Relaxed structures from a DFT study of the gas-phase oxidative addition RhCl(PF3) + CH3CH2I → Rh(C2H5)ClI(PF3)

They can include metastable forms and fragments. Learned potentials proposed many of the starting structures.

A free molecule (1 Cl, 3 F, 1 P and 1 Rh atoms, triplet), relaxed in ωB97X-D3(BJ):
6
pbc="F F F"
Rh 1.236 0.572 0.537
Cl 3.179 1.459 1.342
F -1.04 -1.725 0.174
P -0.628 -0.288 -0.265
F -1.975 0.442 0.02
F -0.772 -0.459 -1.807

A free molecule (1 Cl, 3 F, 1 P and 1 Rh atoms, singlet), relaxed in ωB97X-D3(BJ):
6
pbc="F F F"
Rh -0.134 -1.247 0.742
Cl -0.323 -3.204 1.879
F -1.016 0.989 -1.435
P 0.063 0.631 -0.369
F 0.073 1.975 0.419
F 1.337 0.856 -1.237

A free molecule (2 C, 1 Cl, 3 F, 5 H, 1 I, 1 P and 1 Rh atoms, singlet), relaxed in ωB97X-D3(BJ):
14
pbc="F F F"
Rh 0.193 -0.828 0.369
C 0.141 0.727 -0.876
H 0.797 1.531 -0.523
H -0.88 1.071 -1.075
C 0.74 -0.183 -1.917
H 0.072 -0.36 -2.772
H 1.746 0.128 -2.23
H 0.918 -1.231 -1.513
Cl 2.341 -0.378 1.016
F -1.861 1.094 1.732
P -0.748 0.063 2.028
F 0.126 0.919 2.97
F -1.448 -0.834 3.071
I -2.137 -1.718 -0.279

The reactants' complex (2 C, 1 Cl, 3 F, 5 H, 1 I, 1 P and 1 Rh atoms, triplet), relaxed in ωB97X-D3(BJ):
14
pbc="F F F"
Rh 1.026 1.4 0.385
Cl 1.13 0.179 2.356
F 0.236 4.252 -0.969
P 1.14 2.986 -1.122
F 0.785 2.65 -2.613
F 2.502 3.705 -1.387
C -1.524 -1.894 0.904
H -2.407 -1.874 0.248
H -1.477 -0.961 1.482
H -1.642 -2.725 1.618
C -0.244 -2.101 0.121
H -0.243 -3.018 -0.482
H 0.646 -2.062 0.76
I 0.073 -0.538 -1.301
